Relaxed surfaces of SrIr4Ge6 (I-42m)

Miller indices refer to the conventional cell with roughly a = 6.7 Å, c = 9.1 Å. A slab's termination, or an adsorbate's site, needn't be the most stable one. Unless it was free, the lattice is the bulk crystal's, which may come from another functional.

A (100) slab (18 Ge, 12 Ir and 3 Sr atoms), relaxed in r2SCAN with the first 16 atoms held:
33
Lattice="6.6632 0 0 0 8.9791 0 0 0 25.3949" pbc="T T F"
Ge 0 0 6.791
Ir 2.128 0.714 7.673
Ge 4.304 1.87 7.66
Ge 2.359 7.109 7.66
Ir 4.535 8.265 7.673
Ge 1.107 2.835 8.234
Ge 5.556 6.144 8.234
Ir 5.493 3.642 8.702
Ir 1.17 5.337 8.702
Sr 0 0 9.782
Ge 3.332 0 9.782
Ge 3.332 4.49 9.782
Ge 5.518 2.735 10.927
Ge 1.145 6.244 10.927
Ir 1.188 3.698 10.969
Ir 5.476 5.281 10.969
Ge 2.203 1.788 11.931
Ge 4.46 7.191 11.931
Ir 4.509 0.776 11.956
Ir 2.154 8.203 11.956
Ge 0 4.49 13.042
Ge 0 0 13.063
Sr 3.332 4.49 13.17
Ir 2.106 0.835 14.246
Ir 4.557 8.144 14.246
Ge 4.471 1.7 14.425
Ge 2.193 7.279 14.425
Ir 5.575 3.648 15.08
Ir 1.088 5.331 15.08
Ge 1.142 2.832 15.228
Ge 5.521 6.147 15.228
Ge 3.332 0 16.348
Sr 0 0 16.441

A (100) slab (18 Ge, 12 Ir and 3 Sr atoms), relaxed in r2SCAN with the first 17 atoms held:
33
Lattice="6.6632 0 0 0 8.9791 0 0 0 25.3949" pbc="T T F"
Sr 0 0 6.427
Ge 3.332 0 6.528
Ge 1.136 2.826 7.636
Ge 5.527 6.153 7.636
Ir 5.563 3.649 7.782
Ir 1.101 5.33 7.782
Ge 4.462 1.714 8.487
Ge 2.201 7.265 8.487
Ir 2.101 0.817 8.625
Ir 4.562 8.162 8.625
Ge 0 0 9.782
Ge 0 4.49 9.782
Sr 3.332 4.49 9.782
Ge 2.187 1.754 10.927
Ge 4.477 7.225 10.927
Ir 4.519 0.791 10.969
Ir 2.144 8.188 10.969
Ge 5.499 2.733 11.936
Ge 1.164 6.246 11.936
Ir 1.148 3.669 11.951
Ir 5.515 5.31 11.951
Sr 0 0 13.024
Ge 3.332 0 13.096
Ge 3.332 4.49 13.233
Ir 5.497 3.633 14.169
Ir 1.166 5.346 14.169
Ge 1.112 2.825 14.622
Ge 5.551 6.154 14.622
Ir 2.135 0.714 15.199
Ge 4.314 1.863 15.227
Ge 2.349 7.116 15.227
Ir 4.528 8.265 15.199
Ge 0 0 16.028

A (100) slab with H added as an adsorbate (18 Ge, 1 H, 12 Ir and 3 Sr atoms), relaxed in r2SCAN with the first 16 atoms held:
34
Lattice="6.6632 0 0 0 8.9791 0 0 0 25.3949" pbc="T T F"
Ge 0 0 6.791
Ir 2.128 0.714 7.673
Ge 4.304 1.87 7.66
Ge 2.359 7.109 7.66
Ir 4.535 8.265 7.673
Ge 1.107 2.835 8.234
Ge 5.556 6.144 8.234
Ir 5.493 3.642 8.702
Ir 1.17 5.337 8.702
Sr 0 0 9.782
Ge 3.332 0 9.782
Ge 3.332 4.49 9.782
Ge 5.518 2.735 10.927
Ge 1.145 6.244 10.927
Ir 1.188 3.698 10.969
Ir 5.476 5.281 10.969
Ge 2.207 1.789 11.903
Ir 2.162 8.21 11.932
Ir 4.515 0.785 12.002
Ge 4.466 7.192 11.962
Ge 0.014 4.501 13.028
Ge 0.05 8.951 13.086
Sr 3.359 4.464 13.164
Ir 2.199 0.843 14.206
Ir 4.634 8.156 14.275
Ge 2.274 7.273 14.443
Ge 4.561 1.707 14.452
Ir 1.124 5.3 15.02
Ge 1.128 2.813 15.161
Ir 5.533 3.743 15.169
Ge 5.564 6.162 15.267
H 3.978 3.912 15.656
Ge 3.386 0.016 16.348
Sr 0.091 0.007 16.455

A (100) slab with H added as an adsorbate (18 Ge, 1 H, 12 Ir and 3 Sr atoms), relaxed in r2SCAN with the first 17 atoms held:
34
Lattice="6.6632 0 0 0 8.9791 0 0 0 25.3949" pbc="T T F"
Sr 0 0 6.427
Ge 3.332 0 6.528
Ge 1.136 2.826 7.636
Ge 5.527 6.153 7.636
Ir 5.563 3.649 7.782
Ir 1.101 5.33 7.782
Ge 4.462 1.714 8.487
Ge 2.201 7.265 8.487
Ir 2.101 0.817 8.625
Ir 4.562 8.162 8.625
Ge 0 0 9.782
Ge 0 4.49 9.782
Sr 3.332 4.49 9.782
Ge 2.187 1.754 10.927
Ge 4.477 7.225 10.927
Ir 4.519 0.791 10.969
Ir 2.144 8.188 10.969
Ir 1.163 3.683 11.945
Ge 1.192 6.229 11.925
Ge 5.517 2.728 11.962
Ir 5.547 5.337 12.013
Sr 6.61 8.902 13.003
Ge 3.301 0.025 13.07
Ge 3.24 4.41 13.213
Ir 5.351 3.636 14.201
Ir 1.067 5.265 14.284
Ge 0.949 2.746 14.534
Ge 5.416 6.161 14.554
Ge 2.256 7.182 15.148
Ir 2.026 0.7 15.181
Ir 4.436 8.267 15.187
Ge 4.191 1.86 15.259
H 1.544 4.966 15.783
Ge 6.543 0.027 16.021

A (100) slab with CO added as an adsorbate (1 C, 18 Ge, 12 Ir, 1 O and 3 Sr atoms), relaxed in r2SCAN with the first 16 atoms held:
35
Lattice="6.6632 0 0 0 8.9791 0 0 0 25.3949" pbc="T T F"
Ge 0 0 6.791
Ir 2.128 0.714 7.673
Ge 4.304 1.87 7.66
Ge 2.359 7.109 7.66
Ir 4.535 8.265 7.673
Ge 1.107 2.835 8.234
Ge 5.556 6.144 8.234
Ir 5.493 3.642 8.702
Ir 1.17 5.337 8.702
Sr 0 0 9.782
Ge 3.332 0 9.782
Ge 3.332 4.49 9.782
Ge 5.518 2.735 10.927
Ge 1.145 6.244 10.927
Ir 1.188 3.698 10.969
Ir 5.476 5.281 10.969
Ge 2.197 1.784 11.869
Ir 2.157 8.22 11.903
Ge 4.466 7.194 12.005
Ir 4.507 0.8 12.059
Ge 0.082 4.494 13.018
Ge 0.075 8.948 13.098
Sr 3.441 4.414 13.195
Ir 2.261 0.839 14.177
Ge 2.289 7.244 14.343
Ir 4.681 8.146 14.342
Ge 4.606 1.71 14.441
Ir 1.158 5.297 15
Ge 1.208 2.82 15.127
Ge 5.646 6.166 15.275
Ir 5.575 3.677 15.413
Ge 3.345 8.862 16.34
Sr 0.133 0.1 16.469
C 4.338 3.695 16.79
O 3.599 3.635 17.682
